Relaxed point defects in Tb2S3 (Pnma)

Each is one defect in a periodic cell, named by the atoms that it adds and removes. Nearby atoms may have rearranged, and its site needn't be the most stable one. Unless it was free, the lattice is the bulk crystal's, which may come from another functional.

S in place of one Tb atom (S49Tb31, charge -2, atomic moments summing to 0.7 μB), loosely relaxed in r2SCAN:
80
Lattice="7.3295 -7.802 0 7.3295 7.802 0 0 0 15.2266" pbc="T T T"
Tb 5.329 -0.955 0.59
Tb 5.374 2.916 0.634
Tb 5.421 -4.881 0.675
Tb 12.773 -0.989 0.676
S 8.215 -0.913 0.93
S 8.241 6.717 0.947
S 8.236 -4.754 0.951
S 8.234 2.897 0.984
S 3.739 -2.942 1.534
S 11.079 -2.92 1.53
S 3.812 0.982 1.596
S 11.092 0.962 1.603
Tb 8.187 -2.845 2.869
Tb 8.375 4.914 3.02
Tb 8.386 0.977 3.082
S 6.197 -4.788 3.313
S 6.205 -1.002 3.283
S 13.57 -1.04 3.307
S 6.21 2.89 3.319
S 9.865 -1.013 4.231
S 2.608 -1.233 4.315
S 9.88 2.884 4.254
S 9.781 -4.263 4.374
Tb 12.14 0.974 4.396
S 2.075 1.547 4.376
Tb 4.68 -2.972 4.531
Tb 4.713 0.87 4.489
Tb 4.826 4.922 4.529
S 7.416 0.94 5.967
S 7.378 4.843 6.018
S 7.277 -6.892 6.117
S 7.328 -2.948 6.072
S 4.589 -0.97 6.619
S 11.89 -0.976 6.58
S 4.547 2.86 6.561
S 11.87 2.888 6.591
Tb 1.736 -1.005 6.909
Tb 9.039 -1.025 6.902
Tb 9.044 2.893 6.922
Tb 8.997 -4.93 7.009
Tb 5.594 4.842 8.248
Tb 5.594 -2.945 8.266
Tb 5.602 0.965 8.265
Tb 12.888 0.96 8.311
S 10.074 -2.961 8.625
S 10.055 0.94 8.635
S 10.062 4.863 8.624
S 2.725 0.937 8.656
S 7.244 2.91 9.238
S 7.227 -4.899 9.29
S 7.242 -0.991 9.254
S 7.211 6.804 9.273
Tb 2.596 -0.984 10.734
Tb 9.939 -0.995 10.709
Tb 9.948 2.912 10.71
Tb 9.94 -4.91 10.752
S 4.744 -2.932 10.925
S 4.753 0.963 10.913
S 12.073 0.969 10.947
S 4.747 4.862 10.915
S 8.418 -2.937 11.859
S 1.088 0.958 11.941
S 8.428 0.967 11.863
S 8.417 4.852 11.862
Tb 6.275 -4.883 12.126
Tb 6.274 -0.98 12.091
Tb 13.604 -0.987 12.112
Tb 6.268 2.916 12.093
S 10.925 -0.963 13.529
S 3.562 2.885 13.547
S 10.929 2.918 13.531
S 3.554 -0.948 13.552
S 6.396 -2.902 14.137
S 6.418 0.984 14.128
S 6.394 4.844 14.132
S 13.734 0.972 14.201
Tb 9.288 -2.932 14.504
Tb 9.29 0.991 14.513
Tb 9.26 4.87 14.529
Tb 1.889 0.976 14.72

Tb in place of one S atom (S47Tb33, charge +1), relaxed in r2SCAN:
80
Lattice="7.3295 -7.802 0 7.3295 7.802 0 0 0 15.2266" pbc="T T T"
Tb 5.409 -4.864 0.688
Tb 12.736 -0.985 0.688
Tb 5.392 -0.947 0.672
Tb 5.394 2.897 0.672
S 8.234 -4.875 1.035
S 8.234 6.824 1.037
S 8.249 -0.958 1.051
S 8.25 2.907 1.054
S 3.751 -2.925 1.634
S 11.08 -2.928 1.632
S 3.7 0.975 1.612
S 11.102 0.975 1.615
Tb 8.303 -2.916 3.116
Tb 0.988 0.973 3.115
Tb 8.296 0.971 3.13
Tb 8.303 4.859 3.118
S 6.195 -4.877 3.336
S 6.186 -0.958 3.337
S 13.522 -0.984 3.335
S 6.185 2.902 3.336
S 9.837 -4.862 4.262
S 2.505 -0.99 4.264
S 9.822 -0.968 4.268
S 9.824 2.922 4.27
Tb 4.623 -2.912 4.424
Tb 11.93 0.976 4.383
Tb 4.625 4.864 4.429
Tb 4.61 0.976 4.464
S 7.384 -6.827 5.966
S 7.379 -2.906 5.965
S 7.408 0.974 6.021
S 7.38 4.854 5.969
S 11.828 -1.03 6.501
S 11.829 2.975 6.503
S 4.503 -0.904 6.559
S 4.505 2.853 6.56
Tb 9.025 -4.85 6.922
Tb 1.694 -1.006 6.925
Tb 9.021 -0.988 6.982
Tb 9.022 2.932 6.984
Tb 12.702 0.972 8.019
Tb 5.489 -2.831 8.181
Tb 5.494 4.787 8.182
Tb 5.673 0.976 8.275
S 10.071 -2.961 8.708
S 2.739 -2.893 8.708
S 10.07 0.972 8.72
S 2.691 0.976 8.778
S 7.113 -4.745 9.032
S 7.117 6.695 9.045
S 7.237 -0.998 9.235
S 7.238 2.944 9.235
Tb 7.83 -6.82 10.193
Tb 10.064 -1.008 10.786
Tb 10.063 2.954 10.789
S 12.41 0.972 10.914
S 4.863 -2.929 10.966
Tb 2.939 -1.089 10.982
S 4.865 0.973 10.979
Tb 2.945 3.04 10.982
S 4.865 4.877 10.965
S 8.469 -2.949 11.906
S 8.554 0.976 11.897
S 8.469 4.897 11.907
Tb 6.478 -0.94 12.087
Tb 6.473 2.89 12.089
Tb 6.278 -4.708 12.344
Tb 6.277 6.659 12.337
S 3.597 -0.967 13.647
S 10.963 -0.979 13.595
S 3.603 2.914 13.645
S 10.962 2.93 13.597
S 6.502 -6.829 14.159
S 6.467 0.975 14.185
S 6.451 -2.856 14.262
S 6.448 4.805 14.26
Tb 1.936 0.974 14.55
Tb 9.295 -2.922 14.605
Tb 9.294 0.974 14.596
Tb 9.293 4.866 14.606

Tb in place of one S atom (S47Tb33, charge +3), relaxed in r2SCAN:
80
Lattice="7.3295 -7.802 0 7.3295 7.802 0 0 0 15.2266" pbc="T T T"
Tb 5.351 -4.827 0.639
Tb 5.37 -0.947 0.647
Tb 12.658 -0.945 0.596
Tb 5.372 2.942 0.637
S 8.218 -4.796 0.947
S 8.203 -0.947 1.028
S 8.212 2.951 1.034
S 8.193 6.84 1.007
S 11.055 -2.901 1.621
S 3.701 1.004 1.63
S 11.027 1.007 1.593
S 3.712 -2.887 1.7
Tb 1.084 1.105 2.853
Tb 8.382 4.888 3.034
Tb 8.273 -2.903 3.07
Tb 8.252 0.983 3.106
S 6.253 -4.93 3.337
S 6.159 -0.94 3.324
S 13.483 -0.908 3.339
S 6.174 2.978 3.326
S 9.777 -4.864 4.292
Tb 11.811 -2.97 4.331
S 9.782 -0.977 4.271
Tb 11.727 1.097 4.271
S 9.816 2.976 4.285
S 2.317 -0.823 4.437
Tb 4.724 -2.98 4.454
Tb 4.624 1.013 4.452
Tb 7.006 7.199 5.785
S 7.431 -3.002 5.967
S 7.446 1.022 5.976
S 7.584 4.774 6.009
S 4.671 -4.961 6.522
S 4.835 -0.998 6.502
S 11.877 -0.866 6.513
S 4.59 2.961 6.519
Tb 9.131 -4.865 7.004
Tb 8.952 -0.999 6.967
Tb 9.163 2.826 7.028
Tb 2.324 -1.152 7.178
Tb 5.704 -2.954 8.27
Tb 5.684 0.998 8.263
Tb 5.593 4.838 8.271
Tb 12.767 1.08 8.47
S 10.115 -2.926 8.631
S 10.044 0.918 8.726
S 2.854 0.964 8.674
S 7.277 6.943 8.699
S 2.88 -3.064 8.771
S 7.295 -4.91 9.21
S 7.268 2.966 9.237
S 7.27 -0.977 9.25
Tb 10.002 -4.882 10.762
Tb 9.97 -0.991 10.768
Tb 2.77 -0.971 10.868
S 4.83 0.999 10.949
Tb 9.998 2.915 10.87
S 4.821 4.956 10.924
S 4.852 -2.919 10.972
S 12.102 0.983 11.048
S 1.093 0.943 11.844
S 8.447 -2.931 11.889
S 8.429 0.983 11.918
S 8.415 4.954 11.857
Tb 6.338 -4.838 12.142
Tb 6.34 -0.951 12.137
Tb 6.307 2.952 12.106
Tb 13.619 -0.955 12.235
S 3.578 -0.966 13.602
S 10.922 -0.937 13.604
S 3.572 2.955 13.554
S 10.886 2.964 13.612
S 6.429 -6.783 14.218
S 6.405 -2.891 14.194
S 6.397 1.006 14.2
S 6.406 4.883 14.199
Tb 9.26 -2.881 14.543
Tb 1.947 1.006 14.505
Tb 9.227 1.002 14.579
Tb 9.237 4.896 14.553

Tb in place of one S atom (S47Tb33, charge +5), loosely relaxed in r2SCAN:
80
Lattice="7.3295 -7.802 0 7.3295 7.802 0 0 0 15.2266" pbc="T T T"
Tb 5.318 -4.946 0.628
Tb 12.644 -1.106 0.608
Tb 5.344 -1.046 0.671
Tb 5.359 2.82 0.655
S 8.2 6.69 0.95
S 8.19 -4.926 1.047
S 8.204 2.826 1.033
S 8.239 -1.056 1.08
S 11.013 0.884 1.612
S 10.984 -3.057 1.733
S 3.698 -2.993 1.666
S 3.669 0.903 1.681
Tb 1.074 0.802 2.833
Tb 8.314 4.784 3.043
Tb 8.408 -2.933 3.099
Tb 8.286 0.911 3.112
S 13.509 -1.077 3.227
S 6.188 -1.038 3.347
S 6.173 2.818 3.299
S 6.196 -4.923 3.375
Tb 11.811 0.891 4.189
S 2.415 -1 4.314
S 9.816 2.86 4.256
Tb 4.734 4.773 4.335
Tb 4.484 -2.863 4.386
Tb 4.62 0.905 4.507
S 9.569 -5.131 4.626
S 10.008 -1.068 4.561
Tb 7.015 -5.236 5.865
S 7.306 1.094 5.913
S 7.474 -2.736 6.012
S 7.41 4.863 5.97
S 13.753 0.092 6.135
S 4.52 -4.794 6.535
S 4.776 3.011 6.543
S 4.494 -0.949 6.577
Tb 9.036 2.982 6.925
Tb 1.657 -0.931 7.031
Tb 8.76 -0.706 7.075
Tb 9.676 -4.329 7.362
Tb 5.489 -2.854 8.29
S 10.714 -2.118 8.261
Tb 5.548 0.987 8.288
Tb 5.961 4.811 8.349
Tb 12.799 0.942 8.511
S 10.082 1.091 8.613
S 2.753 1.157 8.646
S 7.277 -4.899 8.744
S 10.011 4.94 8.652
S 7.219 -1.008 9.269
S 7.307 2.79 9.301
S 7.273 6.898 9.339
Tb 2.62 -1.033 10.806
Tb 9.978 -1.008 10.773
Tb 9.935 2.898 10.762
S 4.773 -3.053 10.933
S 4.755 4.706 10.906
S 4.782 0.845 10.961
S 12.045 0.911 11.074
Tb 2.756 2.75 11.096
S 8.409 -3.06 11.783
S 1.018 0.917 11.903
S 8.43 0.897 11.91
S 8.403 4.816 11.913
Tb 6.286 -1.07 12.144
Tb 6.327 2.816 12.142
Tb 13.57 -1.103 12.164
Tb 6.226 -4.955 12.264
S 3.559 -1.061 13.585
S 10.873 -1.092 13.583
S 10.919 2.842 13.621
S 3.569 2.828 13.663
S 6.41 -2.986 14.213
S 6.393 0.871 14.214
S 6.368 4.751 14.199
S 13.71 0.876 14.252
Tb 1.907 0.87 14.548
Tb 9.254 4.769 14.545
Tb 9.219 -3.004 14.554
Tb 9.234 0.887 14.564

Tb in place of one S atom (S47Tb33, charge +2, atomic moments summing to 0.6 μB), loosely relaxed in r2SCAN:
80
Lattice="7.3295 -7.802 0 7.3295 7.802 0 0 0 15.2266" pbc="T T T"
Tb 5.421 -4.857 0.688
Tb 5.408 -0.952 0.683
Tb 12.749 -0.993 0.686
Tb 5.41 2.901 0.683
S 8.236 -4.865 1.056
S 8.259 -0.958 1.052
S 8.259 2.906 1.054
S 8.237 6.813 1.058
S 3.765 -2.927 1.625
S 11.094 -2.925 1.623
S 3.723 0.975 1.645
S 11.131 0.975 1.583
Tb 8.304 -2.914 3.131
Tb 8.293 0.971 3.135
Tb 8.304 4.858 3.131
Tb 0.975 0.973 3.159
S 6.191 -4.875 3.336
S 6.19 -0.958 3.34
S 13.519 -0.984 3.335
S 6.19 2.904 3.34
S 9.843 -4.861 4.272
S 2.511 -0.991 4.275
S 9.83 -0.964 4.26
S 9.831 2.916 4.261
Tb 4.626 -2.912 4.428
Tb 11.935 0.976 4.389
Tb 4.629 4.864 4.431
Tb 4.625 0.976 4.489
S 7.378 -6.826 5.965
S 7.377 -2.911 5.967
S 7.402 0.974 6.014
S 7.377 4.858 5.968
S 11.83 -1.026 6.502
S 11.831 2.974 6.503
S 4.503 -0.899 6.577
S 4.504 2.85 6.578
Tb 9.02 -4.857 6.929
Tb 1.688 -0.997 6.932
Tb 9.019 -0.986 6.966
Tb 9.019 2.931 6.967
Tb 12.702 0.974 8.022
Tb 5.509 -2.84 8.165
Tb 5.512 4.795 8.166
Tb 5.682 0.976 8.28
S 10.07 -2.954 8.692
S 2.74 -2.9 8.691
S 10.063 0.973 8.701
S 2.655 0.976 8.805
S 7.112 -4.766 9.056
S 7.115 6.717 9.068
S 7.249 -0.997 9.243
S 7.249 2.945 9.243
Tb 7.809 -6.82 10.278
Tb 10.032 -0.996 10.748
Tb 10.031 2.942 10.749
S 4.852 -2.902 10.933
Tb 2.916 -1.119 10.937
S 12.378 0.975 10.908
Tb 2.924 3.068 10.938
S 4.854 4.85 10.932
S 4.843 0.973 10.973
S 8.462 -2.945 11.911
S 8.55 0.976 11.903
S 8.462 4.888 11.912
Tb 6.465 -0.923 12.086
Tb 6.46 2.871 12.089
Tb 6.21 -4.668 12.336
Tb 13.542 -1.184 12.33
S 3.573 -0.954 13.622
S 10.976 -0.981 13.582
S 3.579 2.9 13.621
S 10.976 2.931 13.584
S 6.626 -6.829 14.05
S 6.465 0.973 14.189
S 6.446 -2.841 14.258
S 6.444 4.79 14.256
Tb 9.294 -2.924 14.607
Tb 9.302 0.973 14.601
Tb 9.293 4.868 14.607
Tb 2.02 0.973 14.692

Tb in place of one S atom (S47Tb33, charge +4, atomic moments summing to 0.6 μB), relaxed in r2SCAN:
80
Lattice="7.3295 -7.802 0 7.3295 7.802 0 0 0 15.2266" pbc="T T T"
Tb 5.345 -4.824 0.641
Tb 5.369 -0.951 0.637
Tb 12.648 -0.943 0.603
Tb 5.366 2.952 0.633
S 8.224 -4.791 0.935
S 8.204 -0.945 1.026
S 8.21 2.958 1.026
S 8.198 6.84 0.989
S 11.045 -2.896 1.644
S 3.704 1.001 1.617
S 11.001 1.012 1.595
S 3.712 -2.881 1.704
Tb 1.131 1.092 2.796
Tb 8.382 4.893 3.015
Tb 8.302 -2.896 3.055
Tb 8.243 0.994 3.085
S 6.254 -4.982 3.343
S 6.16 -0.953 3.314
S 6.179 2.978 3.315
S 13.491 -0.868 3.352
Tb 11.679 1.076 4.247
S 9.788 -4.888 4.285
S 9.777 -0.973 4.269
S 9.812 3.004 4.291
Tb 11.836 -2.983 4.355
Tb 4.758 -2.988 4.459
S 2.309 -0.788 4.456
Tb 4.642 1.015 4.462
Tb 7.017 7.232 5.806
S 7.441 -3.019 5.966
S 7.439 1.02 5.968
S 7.544 4.792 5.988
S 4.843 -1.02 6.503
S 11.882 -0.862 6.518
S 12.016 2.789 6.516
S 4.59 2.954 6.526
Tb 9.132 -4.877 7.014
Tb 8.955 -0.997 6.965
Tb 9.141 2.824 7.024
Tb 2.338 -1.132 7.208
Tb 5.717 -2.967 8.278
Tb 5.696 0.994 8.271
Tb 5.585 4.839 8.279
Tb 12.755 1.068 8.506
S 10.109 -2.926 8.63
S 10.031 0.924 8.726
S 2.87 0.964 8.68
S 10.217 4.724 8.747
S 7.275 6.956 8.689
S 7.296 -4.933 9.217
S 7.273 -0.986 9.245
S 7.269 2.971 9.236
Tb 9.995 -4.875 10.774
Tb 9.964 -0.984 10.761
Tb 2.776 -0.967 10.894
Tb 9.978 2.912 10.868
S 4.813 4.955 10.925
S 4.847 -2.918 10.97
S 4.832 1.004 10.954
S 12.088 0.989 11.066
S 1.079 0.936 11.835
S 8.445 -2.925 11.887
S 8.422 0.976 11.917
S 8.413 4.951 11.859
Tb 6.334 -4.837 12.149
Tb 6.336 -0.952 12.142
Tb 6.3 2.957 12.119
Tb 13.604 -0.958 12.243
S 3.586 -0.965 13.602
S 10.925 -0.932 13.609
S 3.58 2.966 13.555
S 10.896 2.957 13.613
S 6.419 -6.781 14.224
S 6.407 -2.891 14.197
S 6.394 1.009 14.203
S 6.405 4.895 14.207
Tb 9.268 -2.872 14.531
Tb 1.951 1.014 14.479
Tb 9.249 4.891 14.544
Tb 9.224 1.008 14.57
